Relaxed point defects in CaMoO4 (I41/a)

Each is one defect in a periodic cell, named by the atoms that it adds and removes. Nearby atoms may have rearranged, and its site needn't be the most stable one. Unless it was free, the lattice is the bulk crystal's, which may come from another functional.

O in place of one Ca atom (Ca9Mo10O41, charge -1, atomic moments summing to 0.9 μB), loosely relaxed in r2SCAN:
60
Lattice="-7.8397 -2.6132 5.6913 -7.8397 -2.6132 -5.6913 2.6132 -7.8397 5.6913" pbc="T T T"
O -5.969 -2.8 -3.215
O -6.995 -5.285 -2.37
O -8.685 -2.967 -2.228
Ca -5.159 -6.604 -1.417
Mo -7.707 -4.046 -1.332
O -6.74 -8.213 -0.516
O -3.85 -4.69 -0.466
O -6.495 -3.084 -0.468
O -8.954 -4.957 -0.275
O -6.526 -5.583 0.337
O -3.756 -7.277 0.376
O -1.443 -0.577 0.403
O -9.213 -7.337 0.461
O -11.777 -5.709 0.484
O -3.911 -2.052 0.464
Mo -7.991 -6.251 1.116
Ca -10.449 -9.177 1.446
Mo -13.036 -6.564 1.421
Mo -2.602 -6.527 1.437
Ca -5.165 -3.881 1.433
Mo -2.617 -1.317 1.446
Ca -10.521 -3.876 1.452
O -6.545 -8.734 2.237
O -7.051 -7.522 2.241
O -8.622 -5.169 2.329
O -1.823 -2.646 2.341
O -8.604 -10.464 2.414
O -12.228 -7.818 2.404
O -1.832 -7.824 2.401
O -3.441 -5.247 2.358
O -7.015 -2.567 2.39
O -0.874 -5.288 3.234
O -11.231 -10.504 3.287
O -9.606 -7.812 3.297
O -11.189 -5.258 3.298
O -6.023 -5.204 3.342
O -4.379 -2.55 3.27
O -4.429 -7.658 3.378
Ca -2.646 -9.12 4.226
Mo -10.422 -6.548 4.245
Mo -0.05 -6.516 4.231
Ca -2.666 -3.938 4.225
Mo -10.4 -11.749 4.262
Ca -7.804 -9.204 4.318
Mo -5.246 -6.458 4.34
Ca -7.82 -3.839 4.343
O -11.617 -12.566 5.194
O -9.103 -10.984 5.223
O -6.524 -7.356 5.22
O -1.317 -7.286 5.213
O -9.143 -5.764 5.183
O -3.974 -5.674 5.317
O -6.48 -4.749 6.148
O -6.457 -10.013 6.157
O -9.153 -8.373 6.162
O -3.99 -8.346 6.151
Mo -5.226 -9.163 7.122
Ca -7.846 -6.539 7.092
O -6.031 -7.904 8.077
O -7.023 -10.389 8.995

O in place of one Mo atom (Ca10Mo9O41, charge +2), loosely relaxed in r2SCAN:
60
Lattice="-7.8397 -2.6132 5.6913 -7.8397 -2.6132 -5.6913 2.6132 -7.8397 5.6913" pbc="T T T"
O -6.068 -2.72 -3.284
O -7.147 -5.213 -2.376
Ca -5.286 -6.466 -1.406
Mo -7.825 -3.878 -1.403
O -6.543 -8.367 -0.528
O -3.857 -4.77 -0.466
O -6.55 -3.092 -0.457
O -9.087 -4.569 -0.358
O -3.778 -7.454 0.357
O -11.829 -5.899 0.429
O -3.961 -2.098 0.415
O -9.096 -7.279 0.472
O -6.571 -5.748 0.468
O -1.367 -0.564 0.459
Ca -5.175 -4.015 1.321
Ca -5.328 -9.218 1.424
Mo -13.119 -6.594 1.438
Mo -2.608 -6.593 1.412
Mo -2.689 -1.314 1.376
Ca -10.388 -9.072 1.518
Mo -7.843 -6.496 1.451
Ca -10.506 -4 1.475
O -8.689 -10.501 2.342
O -12.314 -7.842 2.409
O -1.798 -7.825 2.403
O -7.025 -7.745 2.435
O -3.395 -5.323 2.363
O -8.574 -5.199 2.409
O -1.987 -2.571 2.417
O -6.093 -2.55 2.872
O -4.485 -7.863 3.129
O -9.626 -7.728 3.281
O -11.284 -5.28 3.292
O -0.754 -5.283 3.286
O -4.672 -2.58 3.273
O -6.062 -10.437 3.402
O -11.313 -10.33 3.409
O -5.948 -5.32 3.373
Ca -7.988 -9.217 4.19
Ca -2.636 -9.131 4.239
Mo -5.396 -6.783 4.176
Mo 0.031 -6.573 4.228
Mo -10.482 -6.523 4.262
Ca -7.788 -3.946 4.313
Ca -2.56 -3.936 4.28
Mo -10.679 -11.638 4.386
O -6.721 -7.451 5.118
O -9.161 -11.12 5.16
O -1.21 -7.328 5.238
O -3.968 -6.014 5.26
O -9.252 -5.725 5.256
O -11.781 -12.578 5.393
O -4.017 -7.435 5.663
O -9.17 -8.448 6.147
O -6.506 -4.823 6.156
O -6.144 -9.613 6.495
Ca -7.983 -6.509 7.08
O -5.414 -8.827 7.19
O -6.085 -7.982 7.918
O -6.969 -10.428 8.947

O in place of one Mo atom (Ca10Mo9O41, charge -2), loosely relaxed in r2SCAN:
60
Lattice="-7.8397 -2.6132 5.6913 -7.8397 -2.6132 -5.6913 2.6132 -7.8397 5.6913" pbc="T T T"
O -6.055 -2.727 -3.222
O -7.061 -5.254 -2.29
Ca -5.216 -6.525 -1.401
Mo -7.799 -3.901 -1.393
O -6.519 -8.398 -0.532
O -3.91 -4.684 -0.478
O -9.077 -4.597 -0.378
O -6.546 -3.126 -0.419
O -14.207 -4.774 -0.228
O -9.072 -7.272 0.419
O -4 -7.282 0.503
O -11.734 -5.768 0.546
O -6.55 -5.753 0.517
O -3.886 -2.084 0.456
O -1.424 -0.546 0.497
Ca -10.565 -9.152 1.394
Ca -5.25 -9.183 1.422
Mo -2.664 -6.565 1.404
Mo -13.09 -6.519 1.401
Ca -10.518 -3.895 1.408
Mo -7.835 -6.536 1.455
Mo -2.664 -1.342 1.51
Ca -5.23 -3.864 1.587
O -8.648 -10.399 2.311
O -7.106 -7.886 2.331
O -3.32 -5.226 2.347
O -12.34 -7.785 2.399
O -1.849 -7.822 2.374
O -8.61 -5.262 2.432
O -1.681 -2.569 2.373
O -6.532 -2.56 2.93
O -9.712 -7.754 3.244
O -4.443 -7.8 3.206
O -4.073 -2.444 3.192
O -0.713 -5.299 3.261
O -11.273 -5.214 3.317
O -6.024 -10.474 3.363
O -11.3 -10.397 3.369
O -5.926 -5.413 3.406
Mo -10.647 -11.917 4.066
Ca -7.976 -9.211 4.236
Mo 0.013 -6.584 4.247
Mo -10.491 -6.508 4.246
Ca -2.704 -9.102 4.327
Ca -7.744 -3.911 4.292
Ca -2.579 -3.875 4.257
Mo -5.172 -6.708 4.42
O -9.301 -11.086 5.098
O -6.689 -7.365 5.12
O -1.305 -7.287 5.2
O -9.218 -5.758 5.22
O -3.932 -5.603 5.201
O -4.183 -7.925 5.838
O -9.251 -8.422 6.085
O -6.521 -4.774 6.189
O -6.401 -9.738 6.318
O -5.521 -9.015 7.04
Ca -7.893 -6.579 7.028
O -6.128 -8.059 7.756
O -7.067 -10.5 9.019

O in place of one Mo atom (Ca10Mo9O41, charge -4), loosely relaxed in r2SCAN:
60
Lattice="-7.8397 -2.6132 5.6913 -7.8397 -2.6132 -5.6913 2.6132 -7.8397 5.6913" pbc="T T T"
O -5.992 -2.507 -3.354
O -7.203 -4.966 -2.323
Ca -5.36 -6.505 -1.391
Mo -8.016 -3.695 -1.211
O -6.477 -3.094 -0.545
O -8.96 -5.103 -0.375
O -3.882 -4.681 -0.436
O -6.704 -8.309 -0.276
O -3.733 -2.09 0.374
O -11.816 -5.825 0.535
O -6.475 -5.731 0.543
O -1.254 -0.558 0.469
O -9.218 -7.418 0.561
O -3.867 -7.276 0.578
Mo -7.877 -6.527 1.325
Ca -10.38 -3.952 1.284
Ca -5.254 -9.098 1.417
Ca -5.199 -3.87 1.39
Mo -2.55 -1.288 1.423
Ca -10.513 -9.157 1.461
Mo -13.128 -6.506 1.501
Mo -2.578 -6.509 1.529
O -8.718 -10.519 2.328
O -1.807 -7.932 2.279
O -7.107 -7.718 2.415
O -8.597 -5.277 2.368
O -3.571 -5.285 2.404
O -1.903 -2.631 2.366
O -12.367 -7.786 2.474
O -6.109 -10.534 3.103
O -1.174 -5.435 3.111
O -9.693 -7.814 3.341
O -4.469 -7.812 3.338
O -11.202 -5.295 3.297
O -11.283 -10.245 3.424
O -6.065 -5.238 3.404
O -4.421 -2.726 3.38
Mo 0.228 -6.391 3.987
Mo -10.596 -11.775 4.062
Ca -7.836 -9.249 4.263
Ca -2.528 -9.068 4.294
Mo -5.276 -6.554 4.309
Mo -10.435 -6.537 4.305
Ca -2.634 -4.006 4.282
Ca -7.85 -3.935 4.275
O -1.106 -7.232 4.967
O -11.828 -12.5 5.132
O -9.278 -11.093 5.062
O -9.113 -5.771 5.224
O -6.521 -7.341 5.278
O -4.022 -5.776 5.287
O -6.524 -10.482 5.623
O -9.241 -8.387 6.101
O -3.64 -8.363 6.21
O -6.537 -4.667 6.192
O -4.553 -9.032 7.096
Ca -7.85 -6.548 7.287
O -3.789 -9.92 7.951
O -6.569 -7.831 8.603
O -6.904 -10.496 8.957

O in place of one Mo atom (Ca10Mo9O41, charge -6), loosely relaxed in r2SCAN:
60
Lattice="-7.8397 -2.6132 5.6913 -7.8397 -2.6132 -5.6913 2.6132 -7.8397 5.6913" pbc="T T T"
O -5.955 -2.598 -3.414
O -7.275 -5.042 -2.182
Ca -5.398 -6.471 -1.4
Mo -8.024 -3.675 -1.191
O -6.494 -3.024 -0.566
O -3.925 -4.631 -0.432
O -6.66 -8.277 -0.326
O -8.954 -5.072 -0.263
O -3.739 -2.04 0.315
O -1.258 -0.524 0.422
O -3.912 -7.227 0.513
O -9.246 -7.433 0.557
O -6.472 -5.731 0.599
O -11.711 -5.627 0.57
Mo -7.893 -6.553 1.333
Mo -13.06 -6.521 1.328
Ca -10.652 -9.141 1.41
Ca -5.209 -9.119 1.373
Ca -10.334 -3.921 1.354
Mo -2.554 -1.258 1.37
Mo -2.628 -6.512 1.489
Ca -5.223 -3.871 1.504
O -8.736 -10.472 2.244
O -1.82 -7.922 2.241
O -7.179 -7.832 2.33
O -1.873 -2.588 2.311
O -3.492 -5.223 2.363
O -12.396 -7.696 2.487
O -8.59 -5.355 2.45
O -6.857 -2.693 2.595
O -6.104 -10.554 3.092
O -1.133 -5.396 3.131
O -4.483 -7.76 3.152
O -9.756 -7.812 3.346
O -11.181 -5.226 3.33
O -11.411 -10.227 3.405
O -4.301 -2.703 3.365
O -5.93 -5.435 3.577
Mo -10.657 -11.815 3.915
Mo 0.255 -6.383 3.955
Ca -7.901 -9.255 4.22
Ca -2.583 -8.997 4.232
Mo -10.462 -6.509 4.308
Ca -7.712 -3.984 4.268
Ca -2.649 -3.969 4.343
Mo -5.137 -6.78 4.552
O -9.384 -11.031 4.912
O -1.055 -7.222 4.946
O -11.732 -12.527 5.209
O -9.136 -5.779 5.246
O -6.624 -7.46 5.266
O -4.215 -5.357 5.484
O -6.564 -10.455 5.612
O -3.905 -7.777 5.601
O -9.264 -8.393 6.091
O -6.67 -4.672 6.278
Ca -7.86 -6.566 7.263
O -3.41 -9.564 7.601
O -6.517 -7.849 8.525
O -6.933 -10.517 8.954

O in place of one Mo atom (Ca10Mo9O41, charge +3, atomic moments summing to 0.8 μB), loosely relaxed in r2SCAN:
60
Lattice="-7.8397 -2.6132 5.6913 -7.8397 -2.6132 -5.6913 2.6132 -7.8397 5.6913" pbc="T T T"
O -6.045 -2.706 -3.319
O -7.167 -5.206 -2.387
Ca -5.347 -6.462 -1.451
Mo -7.838 -3.878 -1.4
O -6.536 -8.383 -0.505
O -3.857 -4.849 -0.488
O -6.551 -3.113 -0.457
O -9.106 -4.575 -0.37
O -3.726 -7.552 0.31
O -11.851 -5.882 0.362
O -3.998 -2.132 0.449
O -9.077 -7.305 0.496
O -6.581 -5.763 0.453
O -1.394 -0.57 0.476
Ca -5.162 -4.081 1.26
Ca -5.32 -9.251 1.427
Mo -13.115 -6.594 1.403
Mo -2.576 -6.61 1.422
Mo -2.715 -1.33 1.384
Ca -10.387 -9.08 1.498
Mo -7.831 -6.504 1.46
Ca -10.481 -4.019 1.494
O -3.371 -5.339 2.344
O -8.735 -10.556 2.395
O -12.299 -7.823 2.389
O -1.773 -7.818 2.42
O -8.567 -5.204 2.404
O -2.019 -2.587 2.423
O -6.962 -7.706 2.476
O -5.922 -2.429 2.819
O -4.451 -7.834 3.08
O -9.597 -7.739 3.265
O -11.285 -5.304 3.295
O -0.744 -5.306 3.305
O -4.689 -2.536 3.328
O -6.058 -10.435 3.39
O -11.326 -10.283 3.41
O -5.937 -5.252 3.359
Mo -5.408 -6.768 4.111
Ca -7.942 -9.2 4.189
Ca -2.649 -9.142 4.242
Mo -10.494 -6.565 4.248
Mo 0.041 -6.593 4.253
Ca -2.496 -3.967 4.301
Ca -7.891 -4.021 4.369
Mo -10.737 -11.465 4.549
O -6.714 -7.414 5.094
O -9.164 -11.034 5.244
O -3.994 -6.021 5.239
O -11.828 -12.62 5.307
O -1.205 -7.355 5.26
O -9.298 -5.76 5.273
O -4.04 -7.428 5.635
O -9.159 -8.453 6.169
O -6.536 -4.81 6.165
O -6.138 -9.563 6.496
Ca -7.986 -6.51 7.088
O -5.425 -8.782 7.206
O -6.104 -7.911 7.909
O -6.957 -10.44 8.962

O in place of one Mo atom (Ca10Mo9O41, charge +1, atomic moments summing to 0.9 μB), loosely relaxed in r2SCAN:
60
Lattice="-7.8397 -2.6132 5.6913 -7.8397 -2.6132 -5.6913 2.6132 -7.8397 5.6913" pbc="T T T"
O -6.039 -2.686 -3.283
O -7.107 -5.179 -2.386
Ca -5.306 -6.519 -1.465
Mo -7.82 -3.876 -1.394
O -6.554 -8.371 -0.513
O -3.885 -4.763 -0.495
O -9.083 -4.63 -0.4
O -6.564 -3.065 -0.442
O -3.8 -7.433 0.365
O -11.813 -5.849 0.44
O -6.559 -5.752 0.441
O -3.937 -2.094 0.429
O -9.118 -7.269 0.484
O -1.327 -0.575 0.512
Ca -5.181 -4.009 1.301
Ca -5.31 -9.2 1.423
Mo -13.088 -6.568 1.445
Mo -2.618 -6.578 1.408
Mo -7.833 -6.502 1.427
Mo -2.663 -1.321 1.402
Ca -10.354 -9.074 1.539
Ca -10.439 -3.937 1.471
O -3.409 -5.306 2.348
O -8.663 -10.509 2.378
O -12.28 -7.818 2.407
O -7.041 -7.769 2.392
O -1.8 -7.81 2.397
O -8.542 -5.206 2.407
O -1.959 -2.591 2.423
O -6.028 -2.509 2.844
O -4.498 -7.855 3.157
O -9.607 -7.738 3.306
O -11.251 -5.275 3.288
O -0.813 -5.287 3.302
O -4.606 -2.591 3.302
O -6.05 -10.463 3.369
O -11.3 -10.319 3.402
O -5.928 -5.29 3.37
Mo -5.346 -6.729 4.214
Mo 0.035 -6.572 4.216
Ca -7.914 -9.22 4.262
Ca -2.617 -9.104 4.256
Mo -10.473 -6.526 4.27
Ca -7.787 -3.949 4.321
Ca -2.557 -3.944 4.28
Mo -10.663 -11.64 4.361
O -6.711 -7.379 5.083
O -9.171 -11.093 5.167
O -3.9 -5.907 5.235
O -1.186 -7.315 5.263
O -9.248 -5.727 5.272
O -11.783 -12.557 5.366
O -4.003 -7.335 5.692
O -9.215 -8.412 6.122
O -6.476 -4.795 6.16
O -6.501 -9.791 6.408
O -5.645 -9.051 7.128
Ca -7.925 -6.554 7.094
O -6.251 -8.106 7.899
O -7.009 -10.524 9.058

O in place of one Mo atom (Ca10Mo9O41, charge -1, atomic moments summing to 2.5 μB), loosely relaxed in r2SCAN:
60
Lattice="-7.8397 -2.6132 5.6913 -7.8397 -2.6132 -5.6913 2.6132 -7.8397 5.6913" pbc="T T T"
O -6.041 -2.711 -3.245
O -7.07 -5.22 -2.345
Ca -5.234 -6.535 -1.428
Mo -7.813 -3.892 -1.404
O -6.526 -8.369 -0.541
O -3.916 -4.701 -0.482
O -9.083 -4.623 -0.406
O -6.576 -3.088 -0.432
O -3.885 -2.092 0.434
O -9.112 -7.258 0.454
O -3.93 -7.29 0.473
O -11.781 -5.757 0.533
O -6.552 -5.758 0.471
O -1.336 -0.534 0.493
Ca -5.248 -9.161 1.419
Ca -10.46 -9.121 1.443
Mo -13.074 -6.552 1.441
Mo -7.832 -6.529 1.435
Mo -2.638 -6.546 1.421
Ca -10.47 -3.926 1.449
Ca -5.216 -3.946 1.435
Mo -2.63 -1.314 1.424
O -7.104 -7.872 2.325
O -8.646 -10.484 2.363
O -12.297 -7.815 2.418
O -1.816 -7.814 2.378
O -8.58 -5.254 2.425
O -3.357 -5.23 2.35
O -1.809 -2.56 2.39
O -6.485 -2.536 2.78
O -4.461 -7.798 3.18
O -9.666 -7.759 3.292
O -11.253 -5.259 3.306
O -0.796 -5.294 3.285
O -4.341 -2.61 3.298
O -6.028 -10.465 3.353
O -11.286 -10.401 3.358
O -5.927 -5.367 3.383
Mo -10.575 -11.81 4.173
Mo 0.041 -6.569 4.213
Ca -7.905 -9.181 4.264
Ca -2.643 -9.094 4.28
Mo -10.472 -6.519 4.275
Ca -7.742 -3.943 4.285
Ca -2.609 -3.911 4.273
Mo -5.181 -6.677 4.364
O -9.233 -11.05 5.126
O -6.629 -7.353 5.135
O -1.193 -7.3 5.248
O -3.92 -5.655 5.236
O -9.22 -5.727 5.252
O -11.676 -12.538 5.368
O -4.003 -7.795 5.768
O -9.254 -8.382 6.089
O -6.505 -4.748 6.185
O -6.631 -9.795 6.385
O -5.716 -9.113 7.108
Ca -7.899 -6.56 7.067
O -6.248 -8.126 7.86
O -7.031 -10.529 9.047

O in place of one Mo atom (Ca10Mo9O41, charge -3, atomic moments summing to 0.9 μB), loosely relaxed in r2SCAN:
60
Lattice="-7.8397 -2.6132 5.6913 -7.8397 -2.6132 -5.6913 2.6132 -7.8397 5.6913" pbc="T T T"
O -6.009 -2.767 -3.258
O -7.048 -5.283 -2.279
Ca -5.205 -6.533 -1.422
Mo -7.798 -3.917 -1.409
O -6.502 -8.39 -0.539
O -3.94 -4.68 -0.474
O -9.074 -4.607 -0.392
O -6.568 -3.133 -0.421
O -14.194 -4.767 -0.251
O -9.068 -7.253 0.449
O -3.867 -2.085 0.444
O -3.98 -7.281 0.475
O -6.541 -5.773 0.513
O -1.405 -0.553 0.519
O -11.7 -5.68 0.575
Ca -10.583 -9.129 1.322
Mo -13.056 -6.549 1.333
Ca -5.221 -9.19 1.422
Mo -2.68 -6.57 1.434
Ca -10.486 -3.893 1.428
Mo -7.809 -6.547 1.48
Mo -2.661 -1.339 1.517
Ca -5.231 -3.905 1.613
O -8.647 -10.388 2.299
O -7.11 -7.93 2.326
O -12.334 -7.788 2.386
O -1.805 -7.821 2.364
O -8.593 -5.263 2.438
O -3.319 -5.215 2.369
O -1.664 -2.556 2.395
O -6.518 -2.578 2.922
O -4.391 -7.751 3.116
O -4.062 -2.432 3.157
O -11.314 -10.399 3.319
O -9.716 -7.754 3.265
O -0.764 -5.282 3.284
O -11.243 -5.213 3.341
O -6.004 -10.47 3.353
O -5.901 -5.462 3.392
Mo -10.651 -11.913 4.029
Mo 0.044 -6.569 4.215
Ca -7.968 -9.209 4.255
Ca -2.698 -9.093 4.287
Mo -10.493 -6.513 4.273
Ca -7.702 -3.958 4.285
Ca -2.605 -3.851 4.286
Mo -5.092 -6.755 4.479
O -9.304 -11.076 5.042
O -6.648 -7.373 5.124
O -1.245 -7.264 5.199
O -9.212 -5.77 5.241
O -4.101 -5.377 5.307
O -4.011 -7.836 5.647
O -9.295 -8.409 6.094
O -6.602 -4.744 6.228
O -6.653 -9.777 6.374
Ca -7.888 -6.583 7.046
O -5.713 -9.118 7.105
O -6.237 -8.122 7.862
O -7.049 -10.538 9.052

O in place of one Mo atom (Ca10Mo9O41, charge -5, atomic moments summing to 0.9 μB), loosely relaxed in r2SCAN:
60
Lattice="-7.8397 -2.6132 5.6913 -7.8397 -2.6132 -5.6913 2.6132 -7.8397 5.6913" pbc="T T T"
O -5.934 -2.574 -3.452
O -7.247 -5.035 -2.186
Ca -5.4 -6.467 -1.433
Mo -7.987 -3.655 -1.178
O -6.427 -3.018 -0.585
O -3.914 -4.659 -0.497
O -6.643 -8.28 -0.314
O -8.959 -5.028 -0.28
O -3.837 -2.007 0.386
O -9.201 -7.388 0.508
O -3.846 -7.263 0.454
O -11.759 -5.584 0.477
O -1.271 -0.552 0.455
O -6.45 -5.733 0.582
Ca -10.515 -9.136 1.293
Mo -7.859 -6.556 1.332
Mo -13.025 -6.519 1.339
Ca -5.193 -3.867 1.337
Ca -5.219 -9.099 1.4
Ca -10.297 -3.896 1.356
Mo -2.586 -1.248 1.4
Mo -2.615 -6.495 1.49
O -8.678 -10.436 2.313
O -1.799 -7.881 2.27
O -7.137 -7.833 2.327
O -3.494 -5.168 2.299
O -7.207 -3.225 2.258
O -1.922 -2.58 2.352
O -12.321 -7.69 2.476
O -8.612 -5.422 2.476
O -6.052 -10.532 3.111
O -4.435 -7.705 3.153
O -1.146 -5.38 3.168
O -4.444 -2.507 3.232
O -11.281 -10.264 3.304
O -9.71 -7.848 3.326
O -11.183 -5.23 3.299
O -5.898 -5.399 3.618
Mo 0.238 -6.374 3.991
Mo -10.566 -11.675 4.111
Ca -7.805 -9.185 4.249
Ca -2.577 -8.977 4.228
Mo -10.454 -6.536 4.245
Ca -7.788 -4.099 4.334
Ca -2.655 -3.923 4.305
Mo -5.101 -6.759 4.574
O -1.069 -7.198 5.026
O -11.797 -12.509 5.099
O -9.279 -10.968 5.093
O -6.615 -7.403 5.28
O -9.202 -5.798 5.273
O -4.132 -5.365 5.467
O -6.489 -10.413 5.63
O -3.934 -7.819 5.656
O -9.233 -8.384 6.117
O -6.623 -4.672 6.292
Ca -7.862 -6.56 7.294
O -4.012 -9.857 7.884
O -6.516 -7.873 8.538
O -6.959 -10.518 9.013

Ca in place of one O atom (Ca11Mo10O39, charge +2), loosely relaxed in r2SCAN:
60
Lattice="-7.8397 -2.6132 5.6913 -7.8397 -2.6132 -5.6913 2.6132 -7.8397 5.6913" pbc="T T T"
O -6.042 -2.706 -3.225
O -7.109 -5.194 -2.37
Mo -7.823 -3.862 -1.477
Ca -5.29 -6.499 -1.372
O -3.81 -4.772 -0.535
O -6.58 -8.363 -0.447
O -6.539 -3.201 -0.406
O -9.04 -4.513 -0.327
O -9.146 -7.35 0.413
O -3.865 -7.312 0.436
O -11.871 -5.77 0.463
O -3.819 -2.087 0.457
O -6.701 -5.731 0.588
O -1.309 -0.52 0.577
Ca -4.837 -3.971 1.323
Ca -10.386 -9.11 1.354
Ca -5.184 -9.142 1.416
Ca -10.761 -3.98 1.393
Mo -7.899 -6.702 1.473
Mo -13.072 -6.577 1.495
Mo -2.606 -6.591 1.453
Mo -2.628 -1.276 1.488
Ca -7.772 -3.664 1.561
O -8.71 -10.504 2.438
O -7.039 -7.942 2.367
O -1.849 -7.89 2.405
O -12.23 -7.819 2.433
O -3.352 -5.271 2.404
O -8.726 -5.448 2.485
O -1.871 -2.536 2.492
O -11.488 -10.631 3.072
O -9.592 -7.856 3.243
O -4.444 -7.672 3.194
O -6.091 -5.063 3.196
O -4.542 -2.629 3.228
O -6.016 -10.42 3.308
O -0.816 -5.393 3.276
O -11.27 -5.294 3.283
Mo -10.558 -11.789 4.131
Mo -5.253 -6.396 4.127
Mo -10.421 -6.577 4.172
Mo 0.124 -6.598 4.18
Ca -7.794 -9.157 4.316
Ca -2.603 -9.127 4.303
Ca -2.61 -3.937 4.282
Ca -7.909 -4.074 4.595
O -11.781 -12.585 5.119
O -9.313 -11.012 5.119
O -6.506 -7.18 5.086
O -1.096 -7.38 5.183
O -4.029 -5.655 5.162
O -9.233 -5.845 5.263
O -3.773 -8.189 6.084
O -9.156 -8.485 6.184
O -6.244 -9.741 6.316
O -6.524 -4.751 6.274
Mo -5.098 -8.636 7.178
Ca -7.908 -6.578 7.168
O -6.165 -7.651 8.235
O -6.843 -10.529 8.956

Ca in place of one O atom (Ca11Mo10O39, charge +4), loosely relaxed in r2SCAN:
60
Lattice="-7.8397 -2.6132 5.6913 -7.8397 -2.6132 -5.6913 2.6132 -7.8397 5.6913" pbc="T T T"
O -6.043 -2.726 -3.213
O -7.171 -5.167 -2.336
Ca -5.319 -6.489 -1.414
Mo -7.819 -3.848 -1.366
O -3.774 -4.88 -0.568
O -6.577 -8.361 -0.484
O -9.032 -4.599 -0.32
O -6.541 -3.137 -0.311
O -3.847 -2.162 0.325
O -11.894 -5.868 0.414
O -9.051 -7.294 0.523
O -6.544 -5.702 0.513
O -3.676 -7.421 0.552
O -1.295 -0.63 0.659
Ca -10.616 -4.096 1.35
Ca -4.751 -4.073 1.256
Ca -5.22 -9.205 1.446
Mo -2.746 -1.301 1.41
Ca -10.427 -9.106 1.459
Mo -13.103 -6.6 1.489
Mo -7.78 -6.522 1.483
Mo -2.482 -6.662 1.561
Ca -0.337 -3.752 1.625
Ca -7.478 -3.16 1.849
O -8.798 -10.508 2.342
O -1.635 -7.932 2.45
O -12.248 -7.83 2.425
O -6.913 -7.735 2.428
O -8.524 -5.161 2.43
O -2.213 -2.608 2.506
O -3.471 -5.45 2.593
O -5.332 -2.462 2.84
O -9.523 -7.769 3.204
O -4.285 -7.848 3.219
O -5.982 -5.084 3.176
O -0.828 -5.4 3.294
O -11.209 -5.332 3.25
O -6.046 -10.431 3.411
O -11.403 -10.332 3.447
Mo -4.962 -6.357 3.883
Mo -10.684 -11.744 4.189
Ca -7.993 -9.286 4.169
Mo -10.41 -6.597 4.191
Mo 0.112 -6.623 4.217
Ca -2.537 -9.231 4.262
Ca -2.489 -3.943 4.43
Ca -7.888 -4.117 4.643
O -9.16 -11.26 4.989
O -6.342 -7.258 4.994
O -11.87 -12.578 5.218
O -1.072 -7.447 5.245
O -3.947 -5.815 5.184
O -9.218 -5.867 5.286
O -9.131 -8.48 6.234
O -6.42 -9.819 6.262
O -6.53 -4.856 6.298
O -3.95 -8.423 6.396
Mo -5.674 -8.227 6.401
O -6.18 -7.532 7.902
O -6.702 -10.415 8.99

Ca in place of one O atom (Ca11Mo10O39, charge -2), loosely relaxed in r2SCAN:
60
Lattice="-7.8397 -2.6132 5.6913 -7.8397 -2.6132 -5.6913 2.6132 -7.8397 5.6913" pbc="T T T"
O -6.142 -2.736 -3.265
O -6.963 -5.317 -2.423
Mo -7.815 -3.904 -1.693
Ca -5.299 -6.521 -1.334
O -3.786 -4.759 -0.554
O -6.475 -3.194 -0.576
O -9.12 -4.593 -0.503
O -6.668 -8.294 -0.323
O -9.208 -7.355 0.464
O -3.889 -7.305 0.474
O -11.888 -5.762 0.49
O -3.757 -2.093 0.472
O -6.633 -5.708 0.639
O -1.313 -0.48 0.553
Ca -7.799 -3.767 1.182
Ca -10.424 -9.13 1.335
Ca -4.901 -3.929 1.307
Ca -5.215 -9.111 1.448
Ca -10.693 -3.952 1.377
Mo -7.902 -6.718 1.501
Mo -13.094 -6.603 1.491
Mo -2.607 -6.56 1.474
Mo -2.589 -1.254 1.514
O -8.717 -10.452 2.4
O -12.219 -7.873 2.382
O -1.839 -7.911 2.366
O -8.765 -5.361 2.438
O -3.403 -5.219 2.375
O -6.946 -7.85 2.493
O -1.691 -2.501 2.454
O -11.499 -10.611 3.115
O -9.551 -7.823 3.231
O -4.384 -2.569 3.201
O -6.095 -10.343 3.28
O -4.371 -7.706 3.255
O -11.328 -5.281 3.288
O -0.936 -5.339 3.301
O -6.073 -5.077 3.28
Mo -10.543 -11.781 4.133
Mo -10.384 -6.533 4.162
Mo 0.092 -6.525 4.202
Mo -5.252 -6.432 4.165
Ca -2.634 -9.144 4.299
Ca -2.579 -3.859 4.284
Ca -7.763 -9.182 4.382
Ca -7.897 -3.994 4.48
O -9.267 -11.005 5.143
O -11.782 -12.57 5.15
O -1.187 -7.335 5.154
O -6.461 -7.244 5.173
O -9.162 -5.793 5.225
O -3.997 -5.669 5.165
O -9.151 -8.424 6.197
O -3.794 -8.286 6.16
O -6.522 -4.761 6.208
O -6.391 -9.79 6.395
Ca -7.824 -6.638 7.189
Mo -5.097 -8.755 7.295
O -6.275 -7.912 8.441
O -6.949 -10.537 9.078
